Relaxed point defects in InAl4As5 (P21)

Each is one defect in a periodic cell, named by the atoms that it adds and removes. Nearby atoms may have rearranged, and its site needn't be the most stable one. Unless it was free, the lattice is the bulk crystal's, which may come from another functional.

One As vacancy (Al24As29In6, charge +3), relaxed in r2SCAN:
59
Lattice="7.0316 -6.6819 -0.0008 -3.5173 0 10.1548 -7.0316 -13.3639 0.0008" pbc="T T T"
Al -2.373 -16.726 0.042
Al 2.349 -13.347 0.02
Al 4.712 -10.007 0.021
Al 2.381 -6.651 0.007
As 4.643 -7.551 0.105
As -2.391 -7.528 0.136
As -2.436 -14.252 0.198
Al -2.643 -9.878 0.484
As -5.904 -14.066 2.004
As 1.145 -14.069 2.015
In -5.9 -10.03 2.019
As 1.144 -7.319 2.009
In 1.167 -3.337 2.023
As -1.318 -17.608 2.061
Al -1.198 -13.379 2.108
As -1.249 -10.916 2.105
In 1.188 -9.909 2.072
Al 5.808 -6.703 2.082
Al -1.198 -6.635 2.102
As -1.303 -4.197 2.053
Al -4.674 -13.394 4.002
Al -4.663 -6.651 4.014
Al 2.353 -6.675 4.046
Al -2.393 -16.717 4.076
As -2.376 -14.239 4.08
Al -2.323 -9.952 4.114
As -2.368 -7.509 4.079
As 4.643 -7.548 4.068
Al -2.334 -3.33 4.093
As -4.57 -10.933 4.173
As 2.419 -10.89 4.162
As 2.379 -4.224 4.176
Al -6.137 -9.887 5.62
As -5.967 -14.245 5.886
As -5.917 -7.528 5.945
Al -8.25 -13.4 6.048
Al -1.181 -13.36 6.025
As -1.091 -10.895 6.016
As 1.121 -7.55 5.969
Al -1.148 -6.653 6.035
As -1.202 -17.599 6.077
Al 1.234 -10.007 6.095
As -1.16 -4.194 6.068
Al 1.137 -3.356 6.079
As -4.658 -17.333 8.141
Al -2.297 -16.652 8.066
As -2.151 -14.19 8.105
In -4.723 -13.99 8.113
Al -1.729 -9.858 8.068
As -2.183 -7.516 8.1
In -4.676 -6.705 8.116
In 2.339 -6.648 8.115
As -4.659 -4.071 8.146
Al -2.305 -3.346 8.071
As -2.229 -0.877 8.096
As -8.176 -10.947 9.992
As -1.13 -4.211 10.026
Al -8.233 -13.408 10.14
As -1.116 -10.901 10.105

One As vacancy (Al24As29In6, charge -3), loosely relaxed in r2SCAN:
59
Lattice="7.0316 -6.6819 -0.0008 -3.5173 0 10.1548 -7.0316 -13.3639 0.0008" pbc="T T T"
Al -2.363 -16.685 0.029
Al 4.67 -9.998 0.016
As -2.515 -14.191 0.089
As -2.403 -7.519 0.141
As 4.644 -7.541 0.125
In -5.797 -10.073 1.534
As -5.859 -13.953 1.914
As -1.503 -10.869 1.886
As 1.084 -14.01 2.006
In 1.023 -10.044 1.982
As 1.132 -7.378 2.021
In 1.196 -3.23 2.042
As -1.347 -17.508 2.136
Al -1.276 -13.343 2.051
Al -1.219 -6.65 2.079
Al 5.828 -6.598 2.085
As -1.283 -4.181 2.051
Al -4.693 -13.337 4.022
As -4.724 -10.865 4.009
Al -2.423 -10.058 4.027
Al -4.737 -6.68 4.02
Al 2.354 -6.666 4.05
As -2.381 -14.226 4.116
As 2.384 -10.881 4.143
As -2.403 -7.543 4.068
As 4.676 -7.526 4.076
Al -2.341 -3.321 4.097
Al -2.318 -16.731 4.247
As 2.394 -4.199 4.227
As -5.882 -14.259 5.992
As -1.152 -10.917 6.008
Al -5.865 -10.11 6.049
As -5.924 -7.602 5.962
As 1.101 -7.556 5.972
Al -1.186 -6.682 6.038
Al -8.176 -13.373 6.083
Al 1.147 -10.025 6.083
As -1.103 -4.208 6.071
Al -1.199 -13.438 6.157
As -1.144 -17.598 6.299
Al 1.269 -3.357 6.251
Al -2.286 -10.015 8.015
As -2.264 -0.973 8.045
As -4.603 -10.733 8.088
As -2.217 -7.541 8.096
In -4.729 -6.697 8.123
In 2.352 -6.594 8.125
As -4.696 -4.052 8.125
Al -2.329 -3.395 8.052
As -2.141 -14.459 8.208
In -4.57 -13.4 8.173
As -4.42 -17.346 8.288
Al -8.611 -10.53 8.977
Al -8.288 -13.044 9.912
Al -6.2 -9.992 9.901
As -1.131 -10.854 10.012
As -1.143 -4.226 10.037
Al -1.187 -13.318 10.149
Al -1.163 -6.682 10.152

One As vacancy (Al24As29In6, charge +1), relaxed in r2SCAN:
59
Lattice="7.0316 -6.6819 -0.0008 -3.5173 0 10.1548 -7.0316 -13.3639 0.0008" pbc="T T T"
Al 2.341 -13.318 0.036
Al 4.665 -10.006 0.017
Al -2.213 -9.944 0.042
Al 2.338 -6.675 0.002
Al -2.384 -16.696 0.079
As -2.411 -14.198 0.143
Al -4.736 -13.536 0.072
As 4.617 -7.551 0.14
As -2.399 -7.529 0.118
In -5.582 -10.235 1.48
As -1.177 -17.543 2.043
As 1.168 -14.196 1.976
In 1.175 -9.984 2.041
As 1.131 -7.356 2.025
As -5.94 -14.064 2.09
Al -1.164 -13.413 2.1
As -1.304 -10.937 2.064
Al -1.224 -6.679 2.111
Al 5.769 -6.637 2.095
As -1.341 -4.217 2.06
In 1.14 -3.36 2.052
As -4.666 -10.889 4.025
Al -4.69 -6.723 4.005
Al -2.286 -16.698 4.108
As -2.357 -14.228 4.099
Al -4.651 -13.34 4.065
Al -2.376 -10.041 4.107
As -2.377 -7.557 4.094
As 4.645 -7.538 4.104
Al 2.341 -6.671 4.058
Al -2.37 -3.343 4.11
As 2.371 -10.924 4.186
As 2.445 -4.209 4.18
As -5.908 -14.238 5.972
Al -5.873 -10.008 6.007
As -5.913 -7.552 5.96
As 1.095 -7.554 5.97
Al -8.193 -13.363 6.068
Al -1.158 -13.368 6.064
As -1.176 -10.892 6.092
Al 1.141 -10.024 6.118
Al -1.189 -6.675 6.067
As -1.139 -4.186 6.081
Al 1.19 -3.332 6.1
As -1.142 -17.567 6.159
Al -2.373 -16.64 8.088
As -2.196 -14.212 8.142
In -4.696 -13.369 8.125
As -4.717 -10.729 8.094
Al -2.329 -10.007 8.089
As -2.219 -7.547 8.116
In -4.681 -6.651 8.099
In 2.296 -6.672 8.134
As -4.665 -4.011 8.148
Al -2.299 -3.326 8.092
As -2.233 -0.825 8.117
As -4.685 -17.39 8.197
As -1.137 -10.877 10.037
As -1.137 -4.212 10.051

One As vacancy (Al24As29In6, charge -1), relaxed in r2SCAN:
59
Lattice="7.0316 -6.6819 -0.0008 -3.5173 0 10.1548 -7.0316 -13.3639 0.0008" pbc="T T T"
Al -2.356 -16.624 0.013
Al 2.323 -13.333 0.011
Al 4.669 -10.005 0.021
As -2.561 -14.111 0.086
As 4.629 -7.544 0.115
As -2.418 -7.514 0.153
Al -2.675 -9.968 0.311
In -5.299 -9.977 1.733
As -5.844 -13.884 1.868
As -1.039 -17.441 1.958
As 1.109 -14.035 2.016
As 1.122 -7.383 2
Al 5.85 -6.559 2.02
In 1.177 -3.194 1.963
Al -1.262 -13.372 2.068
As -1.32 -10.91 2.144
In 1.154 -10.029 2.067
Al -1.226 -6.665 2.11
As -1.292 -4.191 2.051
Al -2.237 -16.71 4.031
Al -4.674 -13.335 4
As 4.673 -7.521 3.997
Al -4.719 -6.697 4.049
Al 2.352 -6.667 4.001
As -2.372 -14.236 4.102
As -2.401 -7.57 4.092
As 2.466 -4.192 4.08
Al -2.34 -3.324 4.093
As -4.635 -10.888 4.22
As 2.393 -10.905 4.229
Al -2.347 -10.078 4.21
As -5.881 -14.261 5.937
As 1.082 -7.578 5.914
Al -8.187 -13.416 5.992
As -5.931 -7.598 5.988
Al -1.194 -6.687 6.041
As -1.087 -4.206 6.04
As -1.149 -17.629 6.071
Al 1.265 -3.352 6.062
Al -1.205 -13.472 6.158
As -1.197 -10.951 6.213
Al -5.883 -10.076 6.164
Al 1.126 -10.044 6.156
Al -2.274 -3.378 8.046
As -2.276 -0.935 7.983
As -2.234 -7.551 8.103
In -4.717 -6.681 8.131
In 2.283 -6.692 8.075
As -4.645 -17.419 8.157
As -2.17 -14.5 8.218
In -4.626 -13.421 8.154
Al -2.441 -10.015 8.165
As -4.65 -4.042 8.161
Al -2.161 -17.224 8.326
As -4.849 -10.74 8.322
Al -8.351 -12.96 9.813
As -1.102 -4.218 10.027
As -1.143 -10.875 10.051
Al -1.174 -6.679 10.143

One As vacancy (Al24As29In6, charge -2, atomic moments summing to 0.4 μB), relaxed in r2SCAN:
59
Lattice="7.0316 -6.6819 -0.0008 -3.5173 0 10.1548 -7.0316 -13.3639 0.0008" pbc="T T T"
Al -2.347 -16.676 0.035
Al 4.673 -9.998 0.018
As -2.518 -14.18 0.085
As -2.43 -7.52 0.142
As 4.641 -7.542 0.126
In -5.624 -9.975 1.608
As -5.846 -13.933 1.888
As 1.085 -13.973 2.013
As -1.486 -10.876 1.952
In 1.048 -10.043 2.003
As 1.124 -7.384 2.016
As -1.288 -4.19 2.05
In 1.191 -3.224 2.01
As -1.221 -17.479 2.085
Al -1.285 -13.345 2.056
Al -1.227 -6.662 2.089
Al 5.845 -6.584 2.06
Al -4.685 -13.335 4.007
As 4.683 -7.525 4.045
Al -4.728 -6.673 4.036
Al 2.357 -6.673 4.034
As -2.379 -14.228 4.11
As -4.696 -10.866 4.07
Al -2.404 -10.058 4.089
As -2.404 -7.547 4.079
Al -2.332 -3.323 4.101
Al -2.284 -16.721 4.184
As 2.38 -10.88 4.173
As 2.432 -4.201 4.172
As -5.872 -14.261 5.97
As -5.928 -7.6 5.966
As 1.098 -7.562 5.957
Al -1.184 -6.684 6.041
Al -8.175 -13.392 6.051
As -1.176 -10.926 6.078
Al -5.877 -10.095 6.076
Al 1.137 -10.03 6.116
As -1.069 -4.21 6.064
As -1.15 -17.61 6.241
Al -1.198 -13.445 6.151
Al 1.307 -3.355 6.194
Al -2.3 -3.409 8.049
As -2.268 -0.983 8.01
Al -2.357 -10.008 8.065
As -2.229 -7.54 8.1
In -4.733 -6.696 8.125
In 2.336 -6.644 8.114
As -4.678 -4.055 8.14
As -2.139 -14.457 8.213
In -4.586 -13.411 8.164
As -4.711 -10.738 8.165
As -4.447 -17.392 8.276
Al -1.803 -17.236 8.781
Al -8.291 -13.066 9.856
As -1.14 -10.844 10.019
As -1.116 -4.231 10.034
Al -6.271 -9.984 10.073
Al -1.198 -13.296 10.153
Al -1.168 -6.688 10.152

One Al vacancy (Al23As30In6, charge -3), loosely relaxed in r2SCAN:
59
Lattice="7.0316 -6.6819 -0.0008 -3.5173 0 10.1548 -7.0316 -13.3639 0.0008" pbc="T T T"
Al -2.331 -16.63 0.029
Al 4.683 -9.99 0.013
As -2.628 -14.209 0.139
As -2.398 -7.554 0.123
As 4.664 -7.539 0.126
As -5.797 -13.955 1.842
In -5.82 -10.044 1.921
As 1.133 -14.055 2.005
Al -1.268 -13.436 1.988
As -1.332 -10.923 2.018
In 1.128 -10.024 2.028
As 1.141 -7.377 2.004
As -1.29 -4.208 2.044
In 1.182 -3.187 2.029
As -1.297 -17.589 2.06
Al -1.217 -6.666 2.077
Al 5.917 -6.707 2.116
Al -4.762 -13.407 3.98
Al -4.694 -6.699 4.032
Al 2.346 -6.68 4.045
Al -2.332 -16.714 4.105
As -2.394 -14.226 4.073
Al -2.364 -10.059 4.075
As -2.372 -7.556 4.081
As 4.649 -7.547 4.08
Al -2.341 -3.34 4.094
As -4.649 -10.911 4.167
As 2.396 -10.908 4.182
As 2.394 -4.218 4.173
As -5.921 -14.236 5.986
Al -1.196 -13.381 6.049
As -5.926 -7.576 5.968
As 1.123 -7.549 5.99
As -1.157 -17.589 6.086
Al -8.257 -13.435 6.139
As -1.145 -10.887 6.068
Al -5.875 -10.064 6.108
Al 1.166 -10.011 6.115
Al -1.163 -6.681 6.062
As -1.14 -4.204 6.073
Al 1.189 -3.332 6.127
As -2.225 -14.221 8.105
Al -2.328 -10.03 8.073
As -2.208 -7.559 8.11
In -4.69 -6.66 8.122
In 2.504 -6.698 8.132
As -4.641 -4.019 8.141
Al -2.277 -3.23 8.072
As -4.637 -17.396 8.155
Al -2.246 -16.707 8.157
In -4.76 -13.423 8.244
As -4.673 -10.734 8.155
As -2.063 -0.812 8.29
As -8.157 -11.11 10.017
As -1.116 -10.889 10.029
As -1.117 -4.214 10.032
Al -1.169 -13.358 10.141
Al -5.995 -10.036 10.146
Al -1.132 -6.655 10.145

One Al vacancy (Al23As30In6, charge -2, atomic moments summing to 0.5 μB), relaxed in r2SCAN:
59
Lattice="7.0316 -6.6819 -0.0008 -3.5173 0 10.1548 -7.0316 -13.3639 0.0008" pbc="T T T"
Al -2.368 -16.705 0.006
Al 4.683 -10.002 0.025
Al 2.378 -6.668 0.006
As -2.566 -14.256 0.062
As -2.398 -7.539 0.126
As 4.664 -7.547 0.161
As -5.804 -13.954 1.836
In -5.819 -10.039 1.906
As 1.086 -14.051 1.984
Al -1.319 -13.38 2.011
As -1.351 -10.897 2.011
In 1.131 -10.032 2.036
As 1.146 -7.383 2.026
As -1.296 -17.587 2.051
Al -1.214 -6.669 2.087
Al 5.921 -6.71 2.141
As -1.295 -4.212 2.057
In 1.158 -3.173 2.058
Al -4.774 -13.397 3.963
Al -4.717 -6.688 4.021
Al -2.334 -16.711 4.094
As -2.417 -14.222 4.066
Al -2.378 -10.046 4.078
As -2.385 -7.551 4.084
As 4.647 -7.538 4.111
Al 2.345 -6.679 4.073
Al -2.336 -3.335 4.105
As -4.662 -10.909 4.154
As 2.404 -10.904 4.188
As 2.402 -4.219 4.172
As -5.903 -14.246 5.968
Al -1.198 -13.366 6.033
As -5.932 -7.568 5.965
As 1.144 -7.546 6.033
As -1.154 -17.584 6.085
Al -8.207 -13.412 6.125
As -1.143 -10.876 6.059
Al -5.874 -10.049 6.099
Al 1.173 -10.009 6.119
Al -1.16 -6.695 6.073
As -1.124 -4.222 6.069
Al 1.196 -3.346 6.121
As -2.22 -14.227 8.093
Al -2.326 -10.029 8.067
As -2.213 -7.561 8.122
In -4.694 -6.653 8.12
As -4.638 -4.01 8.148
Al -2.262 -3.289 8.067
As -4.62 -17.402 8.156
Al -2.229 -16.712 8.162
In -4.73 -13.381 8.166
As -4.679 -10.713 8.152
In 2.511 -6.696 8.199
As -2.027 -0.868 8.251
As -8.138 -11.11 10.021
As -1.122 -10.89 10.028
Al -1.177 -13.357 10.139
Al -6.001 -10.009 10.138
As -1.15 -4.224 10.058

One In vacancy (Al24As30In5, charge -3), relaxed in r2SCAN:
59
Lattice="7.0316 -6.6819 -0.0008 -3.5173 0 10.1548 -7.0316 -13.3639 0.0008" pbc="T T T"
Al -2.343 -16.565 0.015
Al 4.651 -10.027 0.004
As -2.417 -7.568 0.128
As 4.643 -7.561 0.113
As -1.316 -17.57 2.037
As -5.874 -14.024 1.998
As 1.123 -14.042 1.982
Al -1.298 -13.427 2.004
As -1.339 -10.921 2.024
In 1.141 -10.054 2.006
In -5.843 -10.014 2.025
As 1.143 -7.385 2.002
As -1.303 -4.214 2.046
In 1.185 -3.296 2.039
Al -1.226 -6.689 2.069
Al 5.826 -6.67 2.084
Al -4.704 -6.701 4.023
Al 2.348 -6.672 4.042
Al -2.321 -16.693 4.113
As -2.374 -14.213 4.096
Al -4.737 -13.421 4.131
Al -2.353 -10.067 4.093
As -2.375 -7.558 4.081
As 4.657 -7.532 4.092
Al -2.343 -3.331 4.101
As -4.647 -10.918 4.201
As 2.401 -10.903 4.181
As 2.405 -4.209 4.197
As -5.934 -7.568 5.95
As 1.116 -7.562 5.975
As -1.125 -17.575 6.079
Al -8.077 -13.397 6.051
As -1.161 -10.907 6.091
Al 1.137 -10.034 6.11
Al -1.173 -6.675 6.06
As -1.121 -4.191 6.068
Al 1.18 -3.206 6.11
As -5.797 -14.153 6.166
Al -1.225 -13.432 6.164
Al -5.814 -10.049 6.212
As -4.645 -17.362 8.142
Al -2.265 -16.597 8.072
As -2.452 -14.175 8.102
As -4.664 -10.95 8.142
Al -2.429 -10.049 8.068
As -2.207 -7.561 8.104
In -4.708 -6.706 8.115
In 2.383 -6.621 8.121
As -4.657 -4.038 8.139
Al -2.293 -3.321 8.073
As -2.182 -0.862 8.1
Al -1.219 -13.423 10.03
As -8.14 -10.91 10.019
As -1.135 -10.92 9.997
As -1.1 -4.203 10.032
As -5.783 -14.151 10.069
Al -8.065 -13.394 10.15
Al -5.825 -10.046 10.06
Al -1.156 -6.664 10.133

One In vacancy (Al24As30In5, charge -2, atomic moments summing to 0.5 μB), relaxed in r2SCAN:
59
Lattice="7.0316 -6.6819 -0.0008 -3.5173 0 10.1548 -7.0316 -13.3639 0.0008" pbc="T T T"
Al -2.363 -16.564 0.014
Al -4.561 -13.383 0.022
Al 4.656 -10.028 0.006
As -2.442 -7.564 0.104
As 4.641 -7.566 0.138
As -1.318 -17.566 2.029
As -5.871 -14.025 2.046
As 1.113 -14.041 1.986
Al -1.29 -13.401 1.973
As -1.342 -10.907 2.018
In -5.854 -10.008 2.025
In 1.138 -10.042 2.009
As 1.139 -7.381 2.008
As -1.305 -4.214 2.046
In 1.179 -3.302 2.038
Al -1.24 -6.686 2.06
Al 5.828 -6.665 2.102
Al -4.703 -6.689 4.023
Al -2.321 -16.701 4.1
As -2.351 -14.219 4.061
Al -4.674 -13.383 4.125
Al -2.348 -10.051 4.088
As -2.38 -7.551 4.078
As 4.682 -7.532 4.122
Al 2.355 -6.682 4.051
Al -2.341 -3.333 4.1
As -4.641 -10.9 4.199
As 2.4 -10.896 4.177
As 2.414 -4.22 4.186
As -5.922 -7.579 5.958
As 1.113 -7.562 5.978
As -1.117 -17.57 6.076
As -5.8 -14.215 6.114
Al -8.101 -13.378 6.115
Al -1.197 -13.398 6.099
As -1.158 -10.891 6.084
Al 1.144 -10.03 6.107
Al -1.176 -6.676 6.058
As -1.128 -4.192 6.071
Al 1.186 -3.284 6.112
Al -5.805 -10.058 6.216
Al -2.301 -16.657 8.059
As -2.385 -14.211 8.053
Al -2.426 -10.036 8.062
As -2.205 -7.555 8.105
In -4.698 -6.691 8.117
In 2.362 -6.649 8.135
As -4.658 -4.032 8.137
Al -2.296 -3.327 8.081
As -2.197 -0.867 8.139
As -4.666 -17.388 8.157
As -4.651 -10.97 8.153
As -5.802 -14.145 10.048
As -8.148 -10.897 10.021
As -1.141 -10.898 9.997
As -1.106 -4.206 10.036
Al -1.246 -13.377 10.059
Al -5.83 -10.04 10.055
Al -1.156 -6.668 10.141

One interstitial As atom (Al24As31In6, charge +1), loosely relaxed in r2SCAN:
61
Lattice="7.0316 -6.6819 -0.0008 -3.5173 0 10.1548 -7.0316 -13.3639 0.0008" pbc="T T T"
Al -2.352 -16.756 0.012
Al 2.351 -13.394 0.002
Al 4.629 -10.022 0.017
Al 2.349 -6.669 0.003
As -2.257 -14.325 0.136
Al -2.234 -9.979 0.085
As 4.626 -7.561 0.131
As -2.395 -7.546 0.151
As -6.178 -11.754 0.463
As 1.138 -14.074 2.034
As -5.864 -13.881 2.022
As 1.133 -7.356 2.016
As -1.335 -4.177 2.05
In 1.136 -3.315 1.977
Al -1.211 -13.356 2.129
As -1.299 -10.905 2.114
In 1.171 -9.996 2.061
Al 5.726 -6.665 2.128
Al -1.212 -6.647 2.099
As -1.589 -17.58 2.167
In 0.903 -16.655 2.383
Al 2.312 -6.648 4.049
As -2.386 -14.183 4.121
Al -4.661 -13.295 4.114
Al -2.332 -9.991 4.131
As 4.607 -7.558 4.101
As -2.37 -7.529 4.088
Al -4.679 -6.692 4.065
Al -2.368 -3.348 4.115
Al -2.521 -16.636 4.154
As 2.393 -10.919 4.194
As 2.263 -4.164 4.225
As -4.611 -10.864 4.294
As -1.155 -17.567 5.934
As -5.941 -14.225 5.987
Al -8.226 -13.357 6.032
As -5.922 -7.555 5.986
As 1.103 -7.568 5.966
Al -1.158 -13.348 6.091
As -1.138 -10.876 6.089
Al 1.163 -10.027 6.112
Al -1.173 -6.701 6.067
As -1.174 -4.237 6.072
Al -5.885 -10 6.178
Al 1.088 -3.309 6.162
Al -2.267 -16.726 7.928
Al -2.369 -3.424 8.031
As -2.261 -0.99 7.993
As -4.627 -17.425 8.146
As -2.188 -14.273 8.114
In -4.652 -13.329 8.117
Al -2.26 -10.002 8.088
As -2.209 -7.544 8.12
In -4.694 -6.686 8.137
In 2.33 -6.699 8.128
As -4.605 -10.69 8.168
As -4.716 -4.056 8.16
As -7.66 -11.22 9.368
Al -8.026 -13.616 9.898
As -1.141 -4.205 9.997
As -1.153 -10.929 10.061

One interstitial As atom (Al24As31In6, charge +3), relaxed in r2SCAN:
61
Lattice="7.0316 -6.6819 -0.0008 -3.5173 0 10.1548 -7.0316 -13.3639 0.0008" pbc="T T T"
Al 4.698 -10.023 0.022
Al -2.387 -16.726 0.075
As 4.633 -7.571 0.15
As -2.355 -7.542 0.114
As -2.382 -14.216 0.162
As -5.885 -14.068 2.036
As 1.269 -14.052 2.013
As -3.561 -12.236 2.016
As 1.147 -7.339 2.027
As -1.334 -17.582 2.102
Al -1.041 -13.409 2.114
As -1.281 -10.894 2.054
In -5.948 -9.96 2.062
In 1.371 -9.946 2.052
Al -1.206 -6.675 2.096
Al 5.794 -6.673 2.095
As -1.315 -4.215 2.067
In 1.173 -3.409 2.07
Al -2.38 -16.698 4.128
As -2.365 -14.191 4.102
As -2.343 -7.538 4.094
As 4.667 -7.549 4.082
Al -4.622 -6.672 4.078
Al 2.367 -6.675 4.067
Al -2.318 -3.341 4.122
Al -4.758 -13.461 4.208
As -4.586 -10.933 4.185
As 2.425 -10.906 4.227
Al -2.278 -9.983 4.173
As 2.396 -4.214 4.245
As -5.9 -7.552 5.958
As 1.122 -7.555 5.969
As -1.151 -17.56 6.121
As -5.978 -14.283 6.094
Al -8.241 -13.363 6.051
Al -1.132 -13.337 6.091
As -1.098 -10.879 6.109
Al 1.195 -10 6.139
Al -1.149 -6.688 6.069
As -1.147 -4.225 6.09
Al -5.907 -9.979 6.167
Al 1.143 -3.379 6.17
Al -2.378 -16.689 8.043
As -2.296 -0.916 8.031
As -2.196 -14.262 8.119
In -4.654 -13.323 8.143
As -4.604 -10.709 8.102
Al -2.259 -9.978 8.079
As -2.184 -7.539 8.111
In -4.647 -6.662 8.116
In 2.275 -6.685 8.146
Al -2.315 -3.382 8.075
As -4.688 -17.407 8.214
As -4.661 -4.04 8.159
Al -8.28 -13.495 10.02
As -1.105 -10.909 10.019
As -1.133 -4.212 10.048
Al -1.103 -13.351 10.116
As -8.096 -10.954 10.084
Al -5.795 -9.963 10.104
Al -1.152 -6.674 10.154

One interstitial As atom (Al24As31In6, charge -1), loosely relaxed in r2SCAN:
61
Lattice="7.0316 -6.6819 -0.0008 -3.5173 0 10.1548 -7.0316 -13.3639 0.0008" pbc="T T T"
Al -4.63 -13.38 0.002
As -2.373 -7.571 0.048
As -2.376 -14.273 0.116
As 4.802 -7.583 0.114
Al -1.022 -6.636 1.844
As 1.358 -7.33 1.926
As -1.285 -17.604 2.041
As -5.86 -14.103 1.995
As 1.138 -14.079 1.955
Al -1.202 -13.385 2.043
As -1.319 -10.946 2.005
In -5.832 -10.041 2.033
In 1.133 -9.964 1.977
As -1.296 -4.22 2.002
In 1.197 -3.378 2.007
Al 5.861 -6.705 2.111
As -1.013 -7.905 3.827
Al -4.67 -13.422 4.017
Al 2.099 -13.279 4.038
Al -2.325 -16.728 4.092
As -2.356 -14.248 4.063
As 2.361 -10.849 4.135
Al -2.321 -10.018 4.102
As 4.693 -7.581 4.093
Al 2.373 -6.718 4.087
Al -2.347 -3.389 4.07
As -4.607 -10.979 4.153
As 2.424 -4.246 4.175
As -3.2 -7.84 5.046
As -5.879 -14.29 5.956
As 0.944 -14.241 6.006
Al -8.148 -13.392 6.044
Al -1.138 -6.747 6.041
As -1.137 -4.265 6.023
As -1.116 -17.592 6.061
Al -1.285 -13.356 6.107
As -1.128 -10.906 6.074
Al -5.834 -10.013 6.051
Al 1.173 -9.984 6.1
As 1.236 -7.519 6.113
Al 1.173 -3.393 6.102
In -4.612 -6.706 8.046
Al -2.259 -3.383 8.036
As -4.618 -17.413 8.134
Al -2.279 -16.709 8.058
As -2.254 -14.25 8.142
In -4.705 -13.337 8.119
As -4.634 -10.696 8.097
Al -2.267 -9.992 8.051
As -4.619 -4.059 8.102
As -2.061 -0.925 8.108
As -2.099 -7.541 8.191
In 2.543 -6.684 8.166
As -8.134 -10.921 10.011
As -1.093 -10.898 10.011
As -1.067 -4.228 10.002
Al -5.831 -16.717 10.149
Al -1.128 -13.344 10.124
Al -5.85 -10.036 10.132
Al 1.199 -10.033 10.113
Al -0.948 -6.675 10.123

One interstitial As atom (Al24As31In6, charge -3), relaxed in r2SCAN:
61
Lattice="7.0316 -6.6819 -0.0008 -3.5173 0 10.1548 -7.0316 -13.3639 0.0008" pbc="T T T"
Al -4.702 -13.385 0.019
As -2.428 -14.27 0.12
As 4.648 -7.609 0.081
As -2.437 -7.499 0.184
Al -2.528 -9.95 0.292
In 0.9 -16.57 1.683
As -1.452 -17.649 1.952
As 1.087 -13.964 1.98
In 1.107 -10.094 2.012
As 1.141 -7.418 2.002
Al 5.849 -6.725 2.039
As -1.229 -4.238 1.985
In 1.237 -3.308 1.97
As -5.847 -14.04 2.079
Al -1.28 -13.353 2.085
Al -1.226 -6.71 2.137
As -1.397 -10.9 2.228
As -4.891 -10.688 3.705
As 4.683 -7.58 4.05
Al 2.39 -6.669 3.996
Al -2.257 -3.384 4.024
Al -2.282 -16.713 4.054
As -2.356 -14.264 4.073
As 2.53 -10.956 4.091
As -2.381 -7.647 4.124
Al -4.696 -6.773 4.093
As 2.444 -4.213 4.144
Al -4.603 -13.114 4.156
Al -2.44 -10.199 4.351
As 1.204 -7.521 5.945
As -1.04 -17.589 5.999
As -5.91 -14.252 5.974
Al -8.181 -13.379 6.041
As -3.462 -11.684 6.048
As -5.979 -7.664 5.979
As -1.102 -4.258 6.033
Al -1.265 -13.179 6.069
As -0.643 -10.753 6.081
Al -5.609 -10.194 6.078
Al 1.545 -9.958 6.082
Al -1.154 -6.765 6.058
Al 1.183 -3.34 6.063
Al -2.383 -10.233 7.857
Al -2.224 -16.702 7.967
As -4.613 -17.373 8.088
As -2.213 -14.253 8.133
As -2.221 -7.689 8.062
In -4.701 -6.775 8.082
In 2.384 -6.646 8.114
Al -2.234 -3.378 8.051
As -2.19 -0.908 8.097
In -4.693 -13.224 8.153
As -4.529 -4.102 8.161
As -4.836 -10.587 8.512
As -8.221 -10.942 9.935
As -1.16 -10.874 9.949
As -1.094 -4.301 9.972
Al -5.898 -16.713 10.093
Al -1.192 -13.313 10.144
Al 1.158 -10.075 10.099
Al -1.182 -6.775 10.091

One interstitial As atom (Al24As31In6, charge +2, atomic moments summing to 0.5 μB), loosely relaxed in r2SCAN:
61
Lattice="7.0316 -6.6819 -0.0008 -3.5173 0 10.1548 -7.0316 -13.3639 0.0008" pbc="T T T"
Al -2.35 -16.789 0.019
As -2.306 -14.337 0.046
Al -2.291 -9.968 0.009
Al 4.696 -10.016 0.033
As 4.638 -7.565 0.14
As -2.362 -7.536 0.129
As -5.861 -14.059 2.01
As 1.238 -14.057 2.016
Al -1.097 -13.447 2.024
As -3.538 -12.263 1.997
As 1.141 -7.352 2.026
As -1.322 -17.584 2.089
As -1.301 -10.894 2.103
In -5.914 -9.985 2.123
In 1.328 -9.967 2.062
Al -1.212 -6.669 2.107
Al 5.815 -6.669 2.084
As -1.302 -4.207 2.072
In 1.191 -3.384 2.063
Al -2.375 -16.686 4.116
As -2.378 -14.174 4.073
As -2.357 -7.537 4.1
As 4.678 -7.544 4.078
Al -4.644 -6.677 4.078
Al 2.372 -6.683 4.058
Al -2.323 -3.338 4.124
Al -4.758 -13.336 4.165
As 2.42 -10.908 4.233
Al -2.365 -9.993 4.196
As 2.404 -4.222 4.227
As -4.691 -10.846 4.332
As -5.958 -14.275 6.025
As 1.12 -7.567 5.959
As -5.912 -7.51 5.991
As -1.158 -17.54 6.129
Al -8.222 -13.35 6.053
Al -1.145 -13.319 6.071
As -1.132 -10.864 6.119
Al 1.173 -10.011 6.139
Al -1.153 -6.692 6.071
As -1.143 -4.226 6.087
Al 1.152 -3.372 6.145
Al -5.917 -9.933 6.247
As -2.247 -0.913 8.049
Al -2.375 -16.697 8.058
As -2.18 -14.264 8.102
In -4.639 -13.343 8.087
Al -2.284 -9.987 8.103
As -2.196 -7.542 8.114
In 2.317 -6.722 8.124
In -4.656 -6.637 8.136
Al -2.299 -3.372 8.076
As -4.671 -17.458 8.164
As -4.624 -10.714 8.176
As -4.656 -4.017 8.164
Al -8.156 -13.502 10.029
As -1.105 -10.909 10.034
As -1.127 -4.227 10.044
Al -1.12 -13.359 10.127
As -8.103 -10.947 10.089
Al -1.156 -6.681 10.153
